Relaxed surfaces of CuV2O6 (P21/c)

Miller indices refer to the conventional cell with roughly a = 5.1 Å, b = 13.6 Å, c = 3.6 Å, beta = 104.3°. A slab's termination, or an adsorbate's site, needn't be the most stable one. Unless it was free, the lattice is the bulk crystal's, which may come from another functional.

A (011) slab (8 Cu, 48 O and 16 V atoms, net moment 8 μB), relaxed in r2SCAN:
72
Lattice="5.0023 0 0 0.9485 13.8466 0 0 0 28.1277" pbc="T T F"
O 1.422 8.703 7.328
O 5.614 11.571 7.801
V 1.624 10.285 8.1
O 4.82 6.662 8.213
O 3.204 10.775 8.284
O 4.969 3.94 8.466
O 1.35 1.384 8.642
Cu 3.667 5.296 8.817
V 1.033 7.617 8.783
Cu 4.186 12.238 8.905
O 2.356 6.677 9.034
V 1.136 3.04 9.222
O 2.532 3.927 9.426
O 5.212 13.695 9.517
O 1.108 9.502 9.585
O 2.723 12.928 9.996
V 0.724 0.369 10.056
O 5.327 7.611 10.655
O 0.621 2.379 10.768
V 0.649 9.417 11.413
O 4.641 10.735 11.395
O 4.073 5.375 11.657
O 0.409 0.392 11.988
O 2.148 9.801 11.997
V 5.082 6.591 12.183
O 3.544 2.795 12.41
Cu 3.169 11.323 12.443
Cu 2.605 4.417 12.463
O 1.59 5.995 12.464
V 5.087 2.248 12.593
O 4.906 8.46 12.793
O 4.165 12.85 12.933
O 1.083 3.454 13.164
O 1.675 11.941 13.435
V 5.675 13.262 13.452
O 4.362 6.594 13.991
O 4.954 1.244 14.137
V 4.59 8.423 14.676
O 3.587 9.744 14.692
O 3.23 4.384 14.963
O 1.097 8.835 15.195
O 5.359 13.224 15.334
V 4.229 5.591 15.534
O 2.724 1.844 15.664
Cu 1.709 3.421 15.664
O 0.77 5.044 15.717
Cu 2.093 10.362 15.685
V 4.234 1.247 15.945
O 3.905 7.446 16.14
O 3.114 11.884 16.131
O 0.241 2.464 16.471
O 5.624 10.95 16.732
V 4.613 12.268 16.715
O 3.693 5.459 17.36
O 3.99 0.227 17.473
V 3.59 7.469 18.071
O 2.539 8.756 18.132
O 4.154 12.183 18.542
O 5.052 7.99 18.611
O 1.782 3.911 18.702
V 3.178 4.798 18.906
O 1.958 1.161 19.094
Cu 1.077 9.447 19.223
V 3.281 0.222 19.344
Cu 0.647 2.542 19.31
O 2.964 6.455 19.485
O 4.347 3.898 19.662
O 2.058 10.91 19.844
O 4.496 1.176 19.915
V 3.638 11.4 20.027
O 4.651 10.114 20.327
O 3.84 12.981 20.799

A (120) slab (6 Cu, 36 O and 12 V atoms, net moment 6 μB), relaxed in r2SCAN with the first 20 atoms held:
54
Lattice="3.5756 0 0 0.9217 16.5195 0 0 0 27.4179" pbc="T T F"
O 0.948 4.99 11.57
O 3.144 9.092 11.933
O 0.465 0.157 12.307
V 3.593 13.478 12.799
O 1.815 12.913 12.926
V 0.96 5.468 13.146
O 0.926 7.131 13.232
O 2.738 5.168 13.641
Cu 2.71 0.189 13.709
O 2.736 2.078 13.664
Cu 3.17 8.449 13.709
O 3.603 11.73 13.777
O 3.604 14.821 13.754
O 1.839 9.768 14.186
V 1.805 11.43 14.272
O 0.95 3.985 14.492
V 2.748 3.42 14.619
O 1.378 0.222 15.111
O 3.197 7.806 15.485
O 1.817 11.908 15.848
O 1.491 10.491 7.25
O 2.281 2.207 7.816
V 1.473 10.782 8.79
O 1.477 12.496 8.97
O 2.163 4.512 9.136
V 2.262 2.775 9.276
O 3.258 10.468 9.371
O 1.419 15.879 9.727
Cu 0.964 5.689 9.829
O 1.455 9.009 9.793
Cu 1.274 14.059 9.785
O 0.467 2.507 9.872
O 3.322 7.083 10.053
V 3.189 8.756 10.318
O 2.263 1.218 10.609
V 0.493 0.697 10.722
O 3.583 13.898 11.178
O 2.757 3.001 16.239
V 2.272 16.201 16.696
O 4.078 15.68 16.809
V 3.151 8.142 17.1
O 3.018 9.816 17.365
O 2.298 14.391 17.546
Cu 1.491 2.839 17.633
O 1.31 7.889 17.625
Cu 1.801 11.209 17.589
O 1.346 1.019 17.691
O 3.082 6.43 18.047
V 4.079 14.123 18.141
O 4.177 12.386 18.282
O 1.288 4.403 18.448
V 1.293 6.116 18.628
O 4.06 14.692 19.602
O 1.274 6.407 20.168

A (001) slab (6 Cu, 36 O and 12 V atoms, net moment 6 μB), relaxed in r2SCAN with the first 24 atoms held:
54
Lattice="5.0023 0 0 0 13.4106 0 0 0 25.1319" pbc="T T F"
V 1.098 4.614 10.714
O 4.574 12.619 10.727
O 1.32 2.624 10.764
O 0.363 9.329 10.92
O 2.111 5.913 10.957
V 0.584 11.319 10.971
O 2.084 11.852 11.395
Cu 3.105 0 11.704
O 4.127 1.559 12.013
V 0.624 2.091 12.437
O 0.846 4.081 12.488
O 4.1 7.497 12.451
O 4.891 10.787 12.644
O 1.636 0.792 12.681
V 0.11 8.797 12.695
O 1.61 8.264 13.119
Cu 2.631 6.705 13.428
O 3.652 5.146 13.736
O 0.371 2.624 14.212
V 0.15 4.614 14.161
O 3.626 12.619 14.175
O 1.162 5.913 14.404
O 4.417 9.329 14.368
V 4.638 11.319 14.418
O 0.35 12.362 6.993
O 1.452 9.556 7.375
V 1.471 11.32 7.643
O 2.918 12.107 7.892
Cu 4.171 0.152 7.985
O 0.434 1.586 8.171
O 3.018 1.402 8.864
O 1.711 4.09 8.941
O 4.972 7.624 8.941
V 1.646 2.342 9.018
V 1.05 8.862 9.088
O 0.789 10.859 9.219
O 2.498 8.258 9.589
Cu 3.587 6.769 10.014
O 4.609 5.207 10.337
O 1.128 11.913 14.795
Cu 2.15 0.064 15.117
O 3.238 1.552 15.543
O 4.948 4.153 15.913
V 4.687 2.157 16.044
V 4.091 9.047 16.114
O 0.765 0.919 16.19
O 4.025 10.796 16.191
O 2.718 8.107 16.268
O 0.3 8.291 16.961
Cu 1.565 6.857 17.147
O 2.819 5.401 17.24
V 4.266 4.615 17.489
O 4.285 2.85 17.757
O 0.384 5.657 18.139

A (131) slab (10 Cu, 60 O and 20 V atoms, net moment 10 μB), relaxed in r2SCAN with the first 38 atoms held:
90
Lattice="6.8773 0 0 0.7693 15.3765 0 0 0 27.0967" pbc="T T F"
Cu 0.505 2.781 11.361
O 6.654 4.522 11.445
Cu 4.328 10.469 11.361
O 5.402 7.345 11.567
O 2.266 3.525 11.654
O 2.568 11.107 11.844
O 4.128 5.461 11.948
V 1.814 12.591 11.853
V 2.319 0.028 11.994
O 1.051 8.264 12.106
O 5.057 11.448 12.803
V 3.02 4.307 12.916
O 1.98 14.251 12.962
V 4.294 7.12 13.057
O 3.54 8.605 13.066
O 3.073 0.81 13.256
O 0.706 12.367 13.342
Cu 4.834 1.554 13.548
Cu 1.78 9.242 13.548
O 6.332 15.19 13.465
O 4.105 3.295 13.632
O 6.594 2.298 13.841
O 2.854 6.118 13.754
O 6.896 9.88 14.031
V 6.142 11.364 14.04
O 1.579 4.234 14.135
V 7.417 14.178 14.181
O 5.379 7.037 14.293
O 2.508 10.221 14.99
V 0.471 3.08 15.103
O 6.308 13.024 15.149
V 1.745 5.893 15.244
O 0.991 7.378 15.253
O 1.293 14.96 15.443
O 5.034 11.14 15.529
Cu 2.285 0.327 15.735
Cu 6.108 8.016 15.735
O 3.783 13.963 15.652
O 7.122 6.813 7.113
O 2.492 8.293 7.586
O 1.452 11.026 8.249
V 1.23 7.019 8.317
O 2.139 5.598 8.533
O 3.227 14.081 8.482
V 2.312 9.618 8.681
O 5.704 15.247 8.721
O 3.608 2.406 8.836
Cu 3.202 4.178 8.879
Cu 6.951 11.926 9.07
O 5.249 12.558 9.234
O 4.837 4.842 9.452
O 1.054 8.678 9.471
V 4.399 14.02 9.525
V 4.623 1.298 9.627
O 3.592 9.803 9.736
O 6.795 6.705 9.805
O 5.842 2.069 10.46
O 0.758 12.715 10.598
V 5.626 5.577 10.702
O 3.698 0.285 10.755
V 6.81 8.341 10.911
O 6.05 9.826 10.905
O 3.319 13.627 11.143
O 1.2 1.035 11.336
O 1.59 2.073 15.76
O 7.117 4.858 15.953
O 4.387 8.658 16.192
V 3.627 10.144 16.185
O 5.97 2.823 16.342
V 4.81 12.907 16.395
O 2.801 5.77 16.499
O 3.825 1.039 16.636
O 3.641 11.78 17.292
O 6.845 8.682 17.361
V 5.044 1.81 17.47
V 6.037 4.464 17.571
O 2.505 9.806 17.626
O 5.6 13.643 17.645
O 5.188 5.927 17.862
Cu 3.486 6.558 18.027
Cu 7.235 14.306 18.218
O 6.059 0.702 18.26
O 4.733 3.237 18.375
V 1.248 8.867 18.416
O 0.332 4.404 18.615
O 1.42 12.887 18.564
O 2.107 7.459 18.848
V 2.329 11.466 18.78
O 1.067 10.191 19.51
O 3.315 11.672 19.983

A (100) slab (12 Cu, 72 O and 24 V atoms, net moment 12 μB), relaxed in r2SCAN with the first 40 atoms held:
108
Lattice="7.1512 0 0 0 13.4106 0 0 0 29.0294" pbc="T T F"
Cu 2.249 0 12.103
Cu 5.824 0 12.103
Cu 0.461 6.705 12.103
Cu 4.036 6.705 12.103
O 0.488 8.264 13.17
O 4.063 8.264 13.17
O 2.275 11.852 13.17
O 5.851 11.852 13.17
O 0.917 0.792 13.26
O 4.493 0.792 13.26
O 2.705 5.913 13.26
O 6.281 5.913 13.26
O 2.681 2.624 14.074
O 6.257 2.624 14.074
O 0.893 4.081 14.074
O 4.469 4.081 14.074
V 0.883 2.091 14.301
V 4.459 2.091 14.301
V 2.671 4.614 14.301
V 6.247 4.614 14.301
V 0.499 8.797 14.728
V 4.075 8.797 14.728
V 2.287 11.319 14.728
V 5.863 11.319 14.728
O 2.277 9.329 14.955
O 5.853 9.329 14.955
O 0.489 10.787 14.955
O 4.065 10.787 14.955
O 0.465 7.497 15.769
O 4.041 7.497 15.769
O 2.253 12.619 15.769
O 5.829 12.619 15.769
O 0.895 1.559 15.86
O 4.471 1.559 15.86
O 2.683 5.146 15.86
O 6.258 5.146 15.86
Cu 0.922 0 16.926
Cu 4.497 0 16.926
Cu 2.71 6.705 16.926
Cu 6.285 6.705 16.926
O 2.246 1.133 8.134
O 0.433 5.405 8.122
O 5.402 8.358 8.106
Cu 6.461 6.85 8.158
Cu 1.048 13.15 8.187
O -0.001 11.62 8.28
O 2.664 12.007 8.307
O 6.592 0.837 8.443
O 4.794 5.778 8.404
O 0.894 7.983 8.435
O 4.366 2.562 9.028
O 2.572 4.091 9.155
V 2.585 2.145 9.399
O 3.199 9.281 9.428
V 6.109 2.04 9.492
V 0.77 4.516 9.49
V 4.385 4.584 9.465
O 0.769 2.653 9.57
O 6.098 3.962 9.631
V 5.018 8.874 9.63
O 5.002 10.82 9.734
V 3.159 11.286 9.699
V 1.444 8.756 9.793
V 6.85 11.201 9.857
O 6.775 9.336 10.226
O 1.496 10.657 10.261
O 4.939 7.61 10.699
O 6.931 12.538 10.842
O 2.585 1.45 10.904
O 0.73 5.3 10.938
O 3.335 12.438 10.884
O 5.866 1.492 11.023
O 4.151 5.169 11.002
O 1.707 7.662 11.003
O 3.252 0.956 18.027
O 6.244 8.198 18.006
O 0.807 11.875 18.028
O 1.623 5.733 18.145
O 2.373 8.155 18.126
O 4.228 12.005 18.091
O 5.179 5.832 18.187
O 0.02 0.905 18.33
O 5.334 2.631 18.803
O 3.462 3.952 18.769
V 3.514 2.05 19.237
V 5.259 4.496 19.173
O 7.107 4.114 19.295
V 1.799 4.581 19.33
V 7.092 2.168 19.399
O 6.011 10.667 19.398
V 6 8.745 19.538
O 4.189 9.358 19.46
V 4.189 11.221 19.539
O 1.76 2.575 19.601
V 2.373 8.85 19.631
V 0.573 11.29 19.564
O 2.386 10.797 19.874
O 0.592 9.267 20.002
O 4.064 1.278 20.594
O 5.518 7.543 20.587
O 0.164 12.484 20.625
O 4.959 4.915 20.749
O 2.295 5.302 20.722
Cu 3.91 6.445 20.842
Cu 5.649 0.144 20.871
O 6.707 1.653 20.923
O 2.713 7.838 20.895
O 4.525 12.111 20.907
